Relaxed crystal structures

Ta4CoBe (P4/mcc), relaxed in r2SCAN:
{"group": "P4/mcc", "cell": {"a": 6.051, "c": 4.946}, "sites": [["Ta", "8m", 0.1612, 0.3394, 0], ["Co", "2a", 0, 0, 0.25], ["Be", "2c", 0.5, 0.5, 0.25]]}

TiTa2Se4 (C2/m), relaxed in r2SCAN:
{"group": "C2/m", "cell": {"a": 14.041, "b": 3.469, "c": 6.311, "beta": 114.68}, "sites": [["Ti", "2a", 0, 0, 0], ["Ta", "4i", 0.2559, 0, 0.3233], ["Se", "4i", 0.103, 0, 0.449], ["Se", "4i", 0.36, 0, 0.0207]]}

CuTa2Te4 (Pm), relaxed in r2SCAN:
{"group": "Pm", "cell": {"a": 6.704, "b": 3.689, "c": 7.346, "beta": 107.94}, "sites": [["Cu", "1a", 0, 0, 0], ["Ta", "1a", 0.2236, 0, 0.4233], ["Ta", "1b", 0.5843, 0.5, 0.4112], ["Te", "1a", 0.4044, 0, 0.1277], ["Te", "1a", 0.9002, 0, 0.6313], ["Te", "1b", 0.4144, 0.5, 0.7042], ["Te", "1b", 0.9055, 0.5, 0.2103]]}

CuTa2Te4 (C2/m), relaxed in r2SCAN:
{"group": "C2/m", "cell": {"a": 15.226, "b": 3.675, "c": 6.688, "beta": 116.76}, "sites": [["Cu", "2a", 0, 0, 0], ["Ta", "4i", 0.2552, 0, 0.3256], ["Te", "4i", 0.0991, 0, 0.4341], ["Te", "4i", 0.3559, 0, 0.0302]]}

Ti4Ta2Nb5 (P-1), relaxed in r2SCAN:
{"group": "P-1", "cell": {"a": 2.821, "b": 7.182, "c": 9.747, "alpha": 92.26, "beta": 95.15, "gamma": 97.37}, "sites": [["Ti", "2i", 0.0924, 0.8131, 0.4562], ["Ti", "2i", 0.1998, 0.634, 0.9057], ["Ta", "2i", 0.3126, 0.4544, 0.3617], ["Nb", "1a", 0, 0, 0], ["Nb", "2i", 0.363, 0.2698, 0.8194], ["Nb", "2i", 0.4498, 0.09, 0.2735]]}

Ta4CoBe (I422), relaxed in r2SCAN:
{"group": "I422", "cell": {"a": 6.133, "c": 4.784}, "sites": [["Ta", "8j", 0.1607, 0.6607, 0.25], ["Co", "2a", 0, 0, 0], ["Be", "2b", 0, 0, 0.5]]}
